Relaxed surfaces of ZnGa11Al6Ni18 (Pm)

Miller indices refer to the conventional cell with roughly a = 8.1 Å, b = 8.7 Å, c = 6.4 Å, beta = 108.4°. A slab's termination, or an adsorbate's site, needn't be the most stable one. Unless it was free, the lattice is the bulk crystal's, which may come from another functional.

A (23-2) slab (24 Al, 44 Ga, 72 Ni and 4 Zn atoms), relaxed in r2SCAN with the first 72 atoms held:
144
Lattice="8.6051 0 0 -0.0002 24.3755 0 0 0 20.1512" pbc="T T F"
Ga 0.016 2.033 5.592
Ga 5.72 1.995 5.638
Ga 5.74 6.095 5.596
Ga 2.909 10.139 5.596
Ga 8.577 10.161 5.635
Ga 2.856 14.227 5.586
Ga 8.578 18.267 5.64
Ga 8.602 22.341 5.599
Ga 5.761 22.353 5.64
Al 2.872 2.016 5.738
Al 0.004 6.086 5.706
Al 2.868 6.066 5.714
Zn 5.73 10.171 5.664
Al 0.014 14.22 5.731
Al 5.733 14.224 5.72
Ga 2.898 18.324 5.65
Al 5.736 18.273 5.728
Ga 2.848 22.346 5.704
Ni 7.181 0.002 5.886
Ni 1.431 4.049 5.9
Ni 4.327 4.047 5.9
Ni 7.152 4.037 5.914
Ni 1.427 8.141 5.911
Ni 4.28 8.1 5.893
Ni 7.205 8.113 5.909
Ni 1.446 12.162 5.892
Ni 4.23 12.213 5.917
Ni 7.226 12.202 5.893
Ni 7.18 16.248 5.896
Ni 1.444 16.272 5.885
Ni 4.281 16.254 5.897
Ni 1.404 20.309 5.869
Ni 4.326 20.343 5.876
Ni 7.18 20.316 5.919
Ni 4.315 24.349 5.896
Ni 1.411 24.366 5.898
Al 2.871 0.006 7.821
Al 5.739 -0.002 7.833
Ga 8.6 0.003 7.824
Ni 1.431 2.037 7.808
Ni 4.29 2.015 7.83
Ni 7.191 2.039 7.806
Ga 5.713 4.038 7.839
Ga 0.021 4.105 7.823
Al 2.871 4.054 7.818
Ni 1.469 6.098 7.791
Ni 4.308 6.09 7.832
Ni 7.128 6.085 7.789
Ga 2.885 8.123 7.816
Ga 5.73 8.148 7.79
Ga 8.594 8.09 7.849
Ni 1.423 10.133 7.817
Ni 7.188 10.149 7.847
Ni 4.296 10.17 7.841
Al 0.003 12.184 7.822
Ga 2.845 12.162 7.838
Ga 5.757 12.179 7.771
Ni 1.433 14.206 7.826
Ni 4.3 14.201 7.832
Ni 7.177 14.221 7.812
Al 0.002 16.231 7.816
Ga 2.863 16.24 7.81
Al 5.74 16.242 7.807
Ni 4.32 18.248 7.821
Ni 1.427 18.255 7.8
Ni 7.16 18.278 7.837
Ga 0.03 20.302 7.824
Zn 2.867 20.318 7.808
Ga 5.707 20.302 7.825
Ni 7.177 22.326 7.818
Ni 1.391 22.369 7.823
Ni 4.337 22.367 7.809
Ni 4.299 0.002 9.81
Ni 7.171 -0.002 9.812
Al 2.867 2.028 9.843
Ni 1.44 4.037 9.811
Ni 7.174 4.029 9.794
Ni 4.293 4.054 9.822
Zn 8.595 6.094 9.827
Ni 1.458 8.133 9.799
Ni 4.316 8.107 9.802
Ni 7.134 8.137 9.813
Ga 5.736 10.153 9.849
Ni 1.421 12.169 9.825
Ni 4.323 12.177 9.793
Ni 7.166 12.18 9.798
Al 0.003 14.21 9.84
Ga 5.753 14.237 9.85
Ni 1.445 16.237 9.814
Ni 4.277 16.24 9.8
Ni 7.186 16.248 9.8
Ga 0.025 18.264 9.828
Ga 2.852 18.303 9.803
Ni 1.425 20.322 9.835
Ni 4.311 20.311 9.83
Ni 7.172 20.302 9.805
Ga 2.883 22.332 9.791
Ni 1.439 24.367 9.82
Ga 0.007 2.02 9.852
Al 5.732 2.017 9.856
Ga 2.848 6.075 9.851
Ga 5.769 6.076 9.853
Al 0.003 10.15 9.853
Al 2.868 10.145 9.867
Ga 2.85 14.197 9.858
Ga 5.727 18.257 9.881
Al 5.739 22.345 9.853
Ga 8.587 22.336 9.863
Ni 4.289 14.184 11.743
Ni 4.218 18.3 11.74
Ni 7.233 18.282 11.739
Ni 4.271 22.347 11.747
Ni 1.465 22.367 11.743
Ni 1.429 2.027 11.782
Ni 4.289 2.043 11.776
Ni 7.191 2.03 11.768
Ni 1.435 6.076 11.771
Ni 4.315 6.052 11.755
Ni 7.156 6.088 11.789
Ni 1.424 10.134 11.767
Ni 4.333 10.142 11.767
Ni 7.154 10.125 11.771
Ni 1.428 14.219 11.772
Ni 7.192 14.196 11.756
Ni 1.454 18.248 11.759
Ni 7.171 22.347 11.769
Al 5.733 0 11.907
Al 2.882 8.115 11.913
Al 2.87 12.153 11.926
Al 8.599 12.169 11.912
Al 0.008 20.312 11.941
Al 5.743 20.311 11.917
Ga 2.884 0.024 12.017
Ga 2.854 4.048 12.016
Ga 5.755 4.029 12.003
Ga 8.6 4.076 11.998
Ga 0.012 8.106 11.959
Ga 8.585 16.224 12.019
Zn 5.724 16.26 11.974
Ga 5.709 8.094 12.057
Ga 5.742 12.186 12.068
Ga 2.906 16.225 12.054
Ga 2.851 20.32 12.052
Ga 8.591 24.371 12.07

A (23-2) slab with H added as an adsorbate (24 Al, 44 Ga, 1 H, 72 Ni and 4 Zn atoms), relaxed in r2SCAN with the first 72 atoms held:
145
Lattice="8.6051 0 0 -0.0002 24.3755 0 0 0 20.1512" pbc="T T F"
Ga 0.016 2.033 5.592
Ga 5.72 1.995 5.638
Ga 5.74 6.095 5.596
Ga 2.909 10.139 5.596
Ga 8.577 10.161 5.635
Ga 2.856 14.227 5.586
Ga 8.578 18.267 5.64
Ga 8.602 22.341 5.599
Ga 5.761 22.353 5.64
Al 2.872 2.016 5.738
Al 0.004 6.086 5.706
Al 2.868 6.066 5.714
Zn 5.73 10.171 5.664
Al 0.014 14.22 5.731
Al 5.733 14.224 5.72
Ga 2.898 18.324 5.65
Al 5.736 18.273 5.728
Ga 2.848 22.346 5.704
Ni 7.181 0.002 5.886
Ni 1.431 4.049 5.9
Ni 4.327 4.047 5.9
Ni 7.152 4.037 5.914
Ni 1.427 8.141 5.911
Ni 4.28 8.1 5.893
Ni 7.205 8.113 5.909
Ni 1.446 12.162 5.892
Ni 4.23 12.213 5.917
Ni 7.226 12.202 5.893
Ni 7.18 16.248 5.896
Ni 1.444 16.272 5.885
Ni 4.281 16.254 5.897
Ni 1.404 20.309 5.869
Ni 4.326 20.343 5.876
Ni 7.18 20.316 5.919
Ni 4.315 24.349 5.896
Ni 1.411 24.366 5.898
Al 2.871 0.006 7.821
Al 5.739 -0.002 7.833
Ga 8.6 0.003 7.824
Ni 1.431 2.037 7.808
Ni 4.29 2.015 7.83
Ni 7.191 2.039 7.806
Ga 5.713 4.038 7.839
Ga 0.021 4.105 7.823
Al 2.871 4.054 7.818
Ni 1.469 6.098 7.791
Ni 4.308 6.09 7.832
Ni 7.128 6.085 7.789
Ga 2.885 8.123 7.816
Ga 5.73 8.148 7.79
Ga 8.594 8.09 7.849
Ni 1.423 10.133 7.817
Ni 7.188 10.149 7.847
Ni 4.296 10.17 7.841
Al 0.003 12.184 7.822
Ga 2.845 12.162 7.838
Ga 5.757 12.179 7.771
Ni 1.433 14.206 7.826
Ni 4.3 14.201 7.832
Ni 7.177 14.221 7.812
Al 0.002 16.231 7.816
Ga 2.863 16.24 7.81
Al 5.74 16.242 7.807
Ni 4.32 18.248 7.821
Ni 1.427 18.255 7.8
Ni 7.16 18.278 7.837
Ga 0.03 20.302 7.824
Zn 2.867 20.318 7.808
Ga 5.707 20.302 7.825
Ni 7.177 22.326 7.818
Ni 1.391 22.369 7.823
Ni 4.337 22.367 7.809
Al 2.868 2.029 9.845
Ni 1.439 4.037 9.811
Ni 7.175 4.029 9.796
Ni 4.295 4.055 9.823
Zn 8.593 6.094 9.829
Ni 1.458 8.131 9.799
Ni 4.318 8.105 9.804
Ni 7.133 8.135 9.816
Ga 5.736 10.152 9.85
Ni 1.422 12.165 9.825
Ni 4.319 12.177 9.796
Ni 7.167 12.178 9.799
Al 0.006 14.213 9.839
Ni 1.445 16.245 9.814
Ni 4.285 16.244 9.817
Ni 7.175 16.252 9.814
Ga 2.868 18.299 9.84
Ga 5.726 18.254 9.827
Ni 1.423 20.306 9.831
Ni 4.322 20.304 9.847
Ni 7.16 20.293 9.825
Ga 2.878 22.325 9.788
Ni 1.439 24.369 9.822
Ni 4.295 24.373 9.813
Ni 7.175 24.37 9.817
Ga 0.007 2.021 9.854
Al 5.732 2.015 9.858
Ga 2.848 6.074 9.853
Ga 5.77 6.074 9.856
Al 0.003 10.147 9.855
Al 2.868 10.141 9.869
Ga 2.845 14.201 9.857
Ga 5.753 14.228 9.851
Ga 0.01 18.26 9.871
Ga 8.592 22.329 9.857
Al 5.74 22.353 9.852
Ni 4.278 14.162 11.742
Ni 1.461 22.371 11.74
Ni 4.259 22.358 11.746
Ni 1.428 2.032 11.784
Ni 4.291 2.048 11.778
Ni 7.191 2.034 11.771
Ni 1.434 6.075 11.771
Ni 4.316 6.052 11.757
Ni 7.159 6.087 11.792
Ni 1.424 10.127 11.766
Ni 4.335 10.136 11.77
Ni 7.152 10.117 11.773
Ni 1.427 14.218 11.773
Ni 7.203 14.176 11.755
Ni 1.466 18.243 11.777
Ni 4.327 18.302 11.791
Ni 7.116 18.291 11.787
Ni 7.189 22.362 11.769
Al 5.734 0.005 11.911
Al 2.882 8.112 11.917
Al 2.864 12.143 11.932
Al 8.604 12.159 11.916
Al 0.014 20.307 11.935
Al 5.741 20.386 11.917
Ga 2.88 0.031 12.022
Ga 5.757 4.032 12.008
Ga 2.854 4.051 12.018
Ga 8.6 4.078 12.008
Ga 0.013 8.103 11.967
Zn 5.726 16.181 11.979
Ga 8.579 16.229 12.012
Ga 2.847 20.318 12.049
Ga 8.596 0.004 12.08
Ga 5.71 8.09 12.066
Ga 5.743 12.177 12.077
Ga 2.912 16.224 12.054
H 5.725 18.54 12.707

A (23-2) slab with H added as an adsorbate (24 Al, 44 Ga, 1 H, 72 Ni and 4 Zn atoms), relaxed in r2SCAN with the first 72 atoms held:
145
Lattice="8.6051 0 0 -0.0002 24.3755 0 0 0 20.1512" pbc="T T F"
Ga 2.885 0.024 5.621
Ga 2.854 4.044 5.618
Ga 5.755 4.029 5.632
Ga 8.6 4.075 5.643
Ga 5.709 8.097 5.578
Ga 5.742 12.188 5.57
Ga 2.909 16.225 5.577
Ga 8.582 16.225 5.609
Ga 2.852 20.319 5.579
Ga 8.59 24.369 5.572
Al 5.733 -0.001 5.721
Ga 0.013 8.109 5.676
Al 2.881 8.12 5.709
Al 2.868 12.154 5.7
Al 8.6 12.17 5.714
Zn 5.724 16.258 5.659
Al 0.006 20.31 5.684
Al 5.744 20.311 5.7
Ni 1.425 2.024 5.875
Ni 4.294 2.042 5.875
Ni 7.19 2.029 5.88
Ni 1.44 6.077 5.863
Ni 4.311 6.055 5.887
Ni 7.155 6.089 5.857
Ni 1.426 10.137 5.879
Ni 4.33 10.145 5.874
Ni 7.154 10.129 5.873
Ni 1.425 14.221 5.863
Ni 4.291 14.185 5.9
Ni 7.192 14.198 5.884
Ni 1.455 18.248 5.878
Ni 4.229 18.299 5.893
Ni 7.221 18.281 5.895
Ni 4.276 22.345 5.891
Ni 7.168 22.345 5.87
Ni 1.463 22.364 5.899
Ni 4.309 -0.001 7.808
Al 2.871 2.021 7.812
Al 5.739 2.009 7.804
Ga 8.6 2.018 7.81
Ni 1.451 4.026 7.799
Ni 7.164 4.033 7.82
Ni 4.292 4.057 7.783
Zn -0.001 6.096 7.811
Ga 2.839 6.08 7.795
Ga 5.767 6.08 7.796
Ni 1.469 8.145 7.811
Ni 4.308 8.105 7.802
Ni 7.128 8.148 7.797
Al 0.003 10.16 7.798
Al 2.871 10.152 7.787
Ga 5.731 10.157 7.796
Ni 1.422 12.169 7.79
Ni 4.322 12.193 7.814
Ni 7.167 12.191 7.812
Al 0.003 14.208 7.802
Ga 2.845 14.192 7.781
Ga 5.757 14.259 7.797
Ni 1.44 16.244 7.788
Ni 4.26 16.238 7.831
Ni 7.205 16.252 7.829
Ga 5.726 18.244 7.771
Ga 0.016 18.277 7.804
Ga 2.862 18.302 7.829
Ni 1.427 20.324 7.779
Ni 4.32 20.303 7.773
Ni 7.16 20.287 7.803
Ga 2.889 22.333 7.849
Al 5.739 22.337 7.798
Ga 8.582 22.316 7.782
Ni 1.432 24.355 7.788
Ni 7.17 24.36 7.794
Al 2.869 0.005 9.842
Ni 1.428 2.028 9.791
Ni 4.307 2.012 9.793
Ni 7.174 2.027 9.814
Al 2.876 4.045 9.835
Ga 5.716 4.044 9.806
Ga 0.012 4.091 9.818
Ni 1.463 6.091 9.819
Ni 4.297 6.086 9.779
Ni 7.142 6.083 9.824
Ga 2.874 8.139 9.819
Ga 8.602 8.109 9.783
Ni 1.428 10.153 9.797
Ni 4.311 10.172 9.804
Ni 7.168 10.164 9.796
Ga 2.859 12.164 9.832
Ga 5.75 12.192 9.825
Ni 1.438 14.205 9.787
Ni 4.3 14.216 9.794
Ni 7.173 14.225 9.813
Al 0.01 16.241 9.832
Ga 2.85 16.245 9.831
Al 5.743 16.259 9.846
Ni 1.427 18.27 9.816
Ni 4.316 18.257 9.786
Ni 7.163 18.281 9.773
Ga 0.033 20.305 9.832
Zn 2.866 20.322 9.828
Ga 5.707 20.317 9.825
Ni 7.178 22.334 9.788
Ni 1.398 22.366 9.78
Ni 4.33 22.366 9.809
Al 5.744 24.368 9.827
Ga 8.596 24.373 9.835
Ga 5.733 8.122 9.859
Al 0.002 12.184 9.852
Ni 1.424 4.043 11.736
Ni 4.332 4.045 11.744
Ni 7.152 4.033 11.728
Ni 1.424 8.146 11.725
Ni 4.258 8.083 11.741
Ni 7.229 8.1 11.725
Ni 4.265 16.275 11.742
Ni 7.195 16.269 11.748
Ni 7.178 20.327 11.726
Ni 7.181 0.003 11.77
Ni 1.468 12.169 11.765
Ni 4.325 12.224 11.775
Ni 7.119 12.215 11.783
Ni 1.442 16.288 11.76
Ni 1.411 20.318 11.777
Ni 4.321 20.356 11.765
Ni 4.317 24.35 11.756
Ni 1.407 24.367 11.753
Al 2.87 2.017 11.892
Al 0.009 6.08 11.925
Al 2.86 6.06 11.912
Al 0.019 14.223 11.89
Al 5.731 14.305 11.898
Al 5.734 18.289 11.902
Ga 2.844 22.351 11.938
Ga 5.721 1.995 12.011
Ga 5.743 6.094 12.041
Ga 2.912 10.143 12.041
Zn 5.731 10.096 11.966
Ga 8.574 10.18 11.988
Ga 2.85 14.238 12.047
Ga 2.897 18.337 11.99
Ga 8.582 18.284 12.003
Ga -0.001 22.343 12.047
Ga 5.762 22.356 12.001
Ga 0.016 2.032 12.054
H 5.712 12.488 12.696

A (23-2) slab with H added as an adsorbate (24 Al, 44 Ga, 1 H, 72 Ni and 4 Zn atoms), relaxed in r2SCAN with the first 72 atoms held:
145
Lattice="8.6051 0 0 -0.0002 24.3755 0 0 0 20.1512" pbc="T T F"
Ga 0.016 2.033 5.592
Ga 5.72 1.995 5.638
Ga 5.74 6.095 5.596
Ga 2.909 10.139 5.596
Ga 8.577 10.161 5.635
Ga 2.856 14.227 5.586
Ga 8.578 18.267 5.64
Ga 8.602 22.341 5.599
Ga 5.761 22.353 5.64
Al 2.872 2.016 5.738
Al 0.004 6.086 5.706
Al 2.868 6.066 5.714
Zn 5.73 10.171 5.664
Al 0.014 14.22 5.731
Al 5.733 14.224 5.72
Ga 2.898 18.324 5.65
Al 5.736 18.273 5.728
Ga 2.848 22.346 5.704
Ni 7.181 0.002 5.886
Ni 1.431 4.049 5.9
Ni 4.327 4.047 5.9
Ni 7.152 4.037 5.914
Ni 1.427 8.141 5.911
Ni 4.28 8.1 5.893
Ni 7.205 8.113 5.909
Ni 1.446 12.162 5.892
Ni 4.23 12.213 5.917
Ni 7.226 12.202 5.893
Ni 7.18 16.248 5.896
Ni 1.444 16.272 5.885
Ni 4.281 16.254 5.897
Ni 1.404 20.309 5.869
Ni 4.326 20.343 5.876
Ni 7.18 20.316 5.919
Ni 4.315 24.349 5.896
Ni 1.411 24.366 5.898
Al 2.871 0.006 7.821
Al 5.739 -0.002 7.833
Ga 8.6 0.003 7.824
Ni 1.431 2.037 7.808
Ni 4.29 2.015 7.83
Ni 7.191 2.039 7.806
Ga 5.713 4.038 7.839
Ga 0.021 4.105 7.823
Al 2.871 4.054 7.818
Ni 1.469 6.098 7.791
Ni 4.308 6.09 7.832
Ni 7.128 6.085 7.789
Ga 2.885 8.123 7.816
Ga 5.73 8.148 7.79
Ga 8.594 8.09 7.849
Ni 1.423 10.133 7.817
Ni 7.188 10.149 7.847
Ni 4.296 10.17 7.841
Al 0.003 12.184 7.822
Ga 2.845 12.162 7.838
Ga 5.757 12.179 7.771
Ni 1.433 14.206 7.826
Ni 4.3 14.201 7.832
Ni 7.177 14.221 7.812
Al 0.002 16.231 7.816
Ga 2.863 16.24 7.81
Al 5.74 16.242 7.807
Ni 4.32 18.248 7.821
Ni 1.427 18.255 7.8
Ni 7.16 18.278 7.837
Ga 0.03 20.302 7.824
Zn 2.867 20.318 7.808
Ga 5.707 20.302 7.825
Ni 7.177 22.326 7.818
Ni 1.391 22.369 7.823
Ni 4.337 22.367 7.809
Ni 4.299 0.001 9.811
Ni 7.171 -0.002 9.814
Al 2.868 2.027 9.845
Ni 1.439 4.034 9.811
Ni 7.174 4.026 9.796
Ni 4.295 4.052 9.822
Zn 8.593 6.09 9.828
Ni 1.457 8.129 9.797
Ni 4.312 8.107 9.804
Ni 7.139 8.135 9.816
Ga 5.736 10.14 9.848
Ni 1.422 12.178 9.823
Ni 4.332 12.19 9.818
Ni 7.155 12.193 9.817
Ga 5.752 14.245 9.81
Ni 1.447 16.228 9.815
Ni 4.285 16.242 9.807
Ni 7.175 16.25 9.806
Ga 0.029 18.261 9.823
Ga 2.848 18.301 9.801
Ni 1.423 20.326 9.835
Ni 4.309 20.308 9.834
Ni 7.176 20.3 9.81
Ga 2.883 22.332 9.793
Ni 1.439 24.366 9.821
Ga 0.008 2.019 9.853
Al 5.732 2.015 9.857
Ga 2.848 6.071 9.852
Ga 5.77 6.074 9.856
Al 2.863 10.148 9.863
Al 0.007 10.156 9.85
Ga 2.867 14.2 9.9
Al 8.598 14.213 9.87
Ga 5.727 18.265 9.881
Al 5.739 22.343 9.855
Ga 8.587 22.338 9.865
Ni 4.208 18.312 11.737
Ni 7.244 18.297 11.734
Ni 4.273 22.349 11.749
Ni 1.464 22.37 11.744
Ni 1.428 2.022 11.783
Ni 4.29 2.04 11.777
Ni 7.192 2.025 11.769
Ni 4.316 6.039 11.756
Ni 1.433 6.059 11.77
Ni 7.158 6.075 11.792
Ni 1.424 10.126 11.765
Ni 4.31 10.106 11.767
Ni 7.175 10.085 11.772
Ni 1.426 14.229 11.79
Ni 4.396 14.154 11.799
Ni 7.088 14.164 11.803
Ni 1.45 18.257 11.756
Ni 7.17 22.352 11.773
Al 5.733 -0.001 11.912
Al 2.872 8.094 11.916
Al 2.864 12.149 11.931
Al 8.604 12.166 11.913
Al 0.011 20.32 11.949
Al 5.743 20.316 11.923
Ga 2.884 0.023 12.023
Ga 2.854 4.04 12.017
Ga 5.757 4.022 12.008
Ga 8.599 4.067 12.008
Ga 0.023 8.086 11.967
Ga 5.746 12.071 12.036
Ga 2.903 16.227 12.038
Ga 8.578 16.222 12.003
Zn 5.725 16.339 11.991
Ga 5.707 8.076 12.063
Ga 2.848 20.327 12.06
Ga 8.592 24.369 12.081
H 5.726 14.575 12.723

A (23-2) slab with H added as an adsorbate (24 Al, 44 Ga, 1 H, 72 Ni and 4 Zn atoms), relaxed in r2SCAN with the first 72 atoms held:
145
Lattice="8.6051 0 0 -0.0002 24.3755 0 0 0 20.1512" pbc="T T F"
Ga 2.885 0.024 5.621
Ga 2.854 4.044 5.618
Ga 5.755 4.029 5.632
Ga 8.6 4.075 5.643
Ga 5.709 8.097 5.578
Ga 5.742 12.188 5.57
Ga 2.909 16.225 5.577
Ga 8.582 16.225 5.609
Ga 2.852 20.319 5.579
Ga 8.59 24.369 5.572
Al 5.733 -0.001 5.721
Ga 0.013 8.109 5.676
Al 2.881 8.12 5.709
Al 2.868 12.154 5.7
Al 8.6 12.17 5.714
Zn 5.724 16.258 5.659
Al 0.006 20.31 5.684
Al 5.744 20.311 5.7
Ni 1.425 2.024 5.875
Ni 4.294 2.042 5.875
Ni 7.19 2.029 5.88
Ni 1.44 6.077 5.863
Ni 4.311 6.055 5.887
Ni 7.155 6.089 5.857
Ni 1.426 10.137 5.879
Ni 4.33 10.145 5.874
Ni 7.154 10.129 5.873
Ni 1.425 14.221 5.863
Ni 4.291 14.185 5.9
Ni 7.192 14.198 5.884
Ni 1.455 18.248 5.878
Ni 4.229 18.299 5.893
Ni 7.221 18.281 5.895
Ni 4.276 22.345 5.891
Ni 7.168 22.345 5.87
Ni 1.463 22.364 5.899
Ni 4.309 -0.001 7.808
Al 2.871 2.021 7.812
Al 5.739 2.009 7.804
Ga 8.6 2.018 7.81
Ni 1.451 4.026 7.799
Ni 7.164 4.033 7.82
Ni 4.292 4.057 7.783
Zn -0.001 6.096 7.811
Ga 2.839 6.08 7.795
Ga 5.767 6.08 7.796
Ni 1.469 8.145 7.811
Ni 4.308 8.105 7.802
Ni 7.128 8.148 7.797
Al 0.003 10.16 7.798
Al 2.871 10.152 7.787
Ga 5.731 10.157 7.796
Ni 1.422 12.169 7.79
Ni 4.322 12.193 7.814
Ni 7.167 12.191 7.812
Al 0.003 14.208 7.802
Ga 2.845 14.192 7.781
Ga 5.757 14.259 7.797
Ni 1.44 16.244 7.788
Ni 4.26 16.238 7.831
Ni 7.205 16.252 7.829
Ga 5.726 18.244 7.771
Ga 0.016 18.277 7.804
Ga 2.862 18.302 7.829
Ni 1.427 20.324 7.779
Ni 4.32 20.303 7.773
Ni 7.16 20.287 7.803
Ga 2.889 22.333 7.849
Al 5.739 22.337 7.798
Ga 8.582 22.316 7.782
Ni 1.432 24.355 7.788
Ni 7.17 24.36 7.794
Al 2.863 0.017 9.839
Al 5.743 -0.002 9.826
Ga 8.604 0.012 9.831
Ni 4.306 2.019 9.791
Ni 7.174 2.035 9.812
Ni 1.425 2.074 9.834
Ga 5.714 4.044 9.785
Ga 0.021 4.108 9.832
Al 2.873 4.059 9.845
Ni 1.466 6.115 9.818
Ni 4.303 6.087 9.786
Ni 7.133 6.082 9.832
Ga 2.888 8.147 9.816
Ga 8.589 8.114 9.78
Ni 1.427 10.152 9.795
Ni 4.306 10.172 9.79
Ni 7.174 10.159 9.784
Al 0.008 12.189 9.823
Ga 2.843 12.168 9.802
Ni 1.438 14.219 9.795
Ni 4.289 14.222 9.775
Ni 7.186 14.233 9.797
Al 0.006 16.249 9.837
Al 5.743 16.25 9.848
Ga 2.856 16.252 9.837
Ni 1.427 18.27 9.817
Ni 4.321 18.264 9.782
Ni 7.159 18.288 9.768
Ga 0.034 20.307 9.831
Zn 2.865 20.325 9.827
Ga 5.708 20.325 9.823
Ni 7.182 22.342 9.79
Ni 1.397 22.373 9.777
Ni 4.327 22.373 9.81
Ga 5.733 8.133 9.866
Ga 5.752 12.196 9.884
Ni 4.362 4.049 11.73
Ni 7.119 4.036 11.711
Ni 7.217 8.114 11.736
Ni 1.425 8.164 11.698
Ni 4.221 12.226 11.726
Ni 7.229 12.215 11.748
Ni 4.28 16.265 11.744
Ni 7.18 16.259 11.75
Ni 7.179 20.323 11.723
Ni 1.423 4.066 11.815
Ni 4.27 8.101 11.752
Ni 1.451 12.175 11.751
Ni 1.445 16.285 11.762
Ni 1.411 20.313 11.776
Ni 4.321 20.351 11.762
Ni 4.317 24.344 11.755
Ni 1.41 24.367 11.756
Ni 7.181 24.37 11.767
Al 2.883 2.012 11.889
Al 0.01 6.102 11.909
Al 2.863 6.083 11.897
Al 0.015 14.231 11.901
Al 5.732 14.234 11.91
Al 5.734 18.285 11.9
Ga 2.843 22.347 11.936
Ga 0.003 2.022 12.042
Ga 5.721 1.987 12.013
Ga 2.909 10.15 12.045
Zn 5.729 10.176 11.97
Ga 8.578 10.176 11.997
Ga 2.901 18.332 11.987
Ga 8.578 18.277 12
Ga 0.001 22.34 12.045
Ga 5.762 22.35 12.003
Ga 5.743 6.105 12.06
Ga 2.856 14.239 12.059
H 1.433 5.072 12.992

A (23-2) slab with Cl added as an adsorbate (24 Al, 1 Cl, 44 Ga, 72 Ni and 4 Zn atoms), relaxed in r2SCAN with the first 72 atoms held:
145
Lattice="8.6051 0 0 -0.0002 24.3755 0 0 0 20.1512" pbc="T T F"
Ga 2.885 0.024 5.621
Ga 2.854 4.044 5.618
Ga 5.755 4.029 5.632
Ga 8.6 4.075 5.643
Ga 5.709 8.097 5.578
Ga 5.742 12.188 5.57
Ga 2.909 16.225 5.577
Ga 8.582 16.225 5.609
Ga 2.852 20.319 5.579
Ga 8.59 24.369 5.572
Al 5.733 -0.001 5.721
Ga 0.013 8.109 5.676
Al 2.881 8.12 5.709
Al 2.868 12.154 5.7
Al 8.6 12.17 5.714
Zn 5.724 16.258 5.659
Al 0.006 20.31 5.684
Al 5.744 20.311 5.7
Ni 1.425 2.024 5.875
Ni 4.294 2.042 5.875
Ni 7.19 2.029 5.88
Ni 1.44 6.077 5.863
Ni 4.311 6.055 5.887
Ni 7.155 6.089 5.857
Ni 1.426 10.137 5.879
Ni 4.33 10.145 5.874
Ni 7.154 10.129 5.873
Ni 1.425 14.221 5.863
Ni 4.291 14.185 5.9
Ni 7.192 14.198 5.884
Ni 1.455 18.248 5.878
Ni 4.229 18.299 5.893
Ni 7.221 18.281 5.895
Ni 4.276 22.345 5.891
Ni 7.168 22.345 5.87
Ni 1.463 22.364 5.899
Ni 4.309 -0.001 7.808
Al 2.871 2.021 7.812
Al 5.739 2.009 7.804
Ga 8.6 2.018 7.81
Ni 1.451 4.026 7.799
Ni 7.164 4.033 7.82
Ni 4.292 4.057 7.783
Zn -0.001 6.096 7.811
Ga 2.839 6.08 7.795
Ga 5.767 6.08 7.796
Ni 1.469 8.145 7.811
Ni 4.308 8.105 7.802
Ni 7.128 8.148 7.797
Al 0.003 10.16 7.798
Al 2.871 10.152 7.787
Ga 5.731 10.157 7.796
Ni 1.422 12.169 7.79
Ni 4.322 12.193 7.814
Ni 7.167 12.191 7.812
Al 0.003 14.208 7.802
Ga 2.845 14.192 7.781
Ga 5.757 14.259 7.797
Ni 1.44 16.244 7.788
Ni 4.26 16.238 7.831
Ni 7.205 16.252 7.829
Ga 5.726 18.244 7.771
Ga 0.016 18.277 7.804
Ga 2.862 18.302 7.829
Ni 1.427 20.324 7.779
Ni 4.32 20.303 7.773
Ni 7.16 20.287 7.803
Ga 2.889 22.333 7.849
Al 5.739 22.337 7.798
Ga 8.582 22.316 7.782
Ni 1.432 24.355 7.788
Ni 7.17 24.36 7.794
Al 2.87 0.007 9.841
Ga 8.596 0.001 9.835
Ni 1.429 2.028 9.789
Ni 4.308 2.013 9.793
Ni 7.173 2.028 9.814
Al 2.876 4.043 9.833
Ga 5.716 4.044 9.805
Ga 0.014 4.089 9.817
Ni 1.464 6.088 9.823
Ni 4.296 6.082 9.779
Ni 7.143 6.079 9.824
Ga 2.877 8.136 9.815
Ga 8.602 8.105 9.779
Ni 1.429 10.14 9.784
Ni 4.305 10.177 9.805
Ni 7.176 10.163 9.794
Al 0.011 12.187 9.83
Ga 2.844 12.166 9.809
Ni 1.44 14.223 9.76
Ni 4.31 14.217 9.843
Al 0.013 16.252 9.817
Ga 2.847 16.254 9.819
Al 5.742 16.273 9.836
Ni 1.427 18.283 9.821
Ni 4.311 18.265 9.785
Ni 7.167 18.29 9.77
Ga 0.032 20.314 9.833
Zn 2.867 20.331 9.829
Ga 5.707 20.323 9.824
Ni 7.177 22.341 9.789
Ni 1.398 22.373 9.778
Ni 4.332 22.373 9.81
Al 5.744 24.372 9.827
Ga 5.733 8.117 9.85
Ga 5.756 12.199 9.893
Ni 7.163 14.23 9.855
Ni 1.425 4.034 11.735
Ni 4.332 4.04 11.744
Ni 7.152 4.028 11.728
Ni 1.426 8.118 11.722
Ni 4.256 8.068 11.739
Ni 7.233 8.084 11.722
Ni 4.253 16.302 11.727
Ni 7.212 16.296 11.73
Ni 7.174 20.343 11.726
Ni 7.181 0.008 11.772
Ni 1.455 12.181 11.757
Ni 4.173 12.177 11.751
Ni 7.284 12.176 11.772
Ni 1.438 16.335 11.752
Ni 1.41 20.338 11.778
Ni 4.326 20.372 11.766
Ni 1.408 24.372 11.752
Ni 4.317 24.354 11.757
Al 2.871 2.017 11.892
Al 2.861 6.046 11.916
Al 0.009 6.065 11.929
Zn 5.734 10.065 11.894
Al 0.059 14.259 11.861
Al 5.73 14.374 11.918
Al 5.735 18.302 11.898
Ga 2.845 22.36 11.938
Ga 5.72 1.995 12.016
Ga 5.744 6.085 12.04
Ga 0.008 10.144 11.992
Ga 2.878 10.111 12.045
Ga 2.814 14.275 12.006
Ga 8.578 18.314 12.01
Ga 2.9 18.366 11.993
Ga 5.762 22.367 12.006
Ga 8.603 22.353 12.049
Ga 0.015 2.032 12.055
Cl 5.741 12.798 13.591
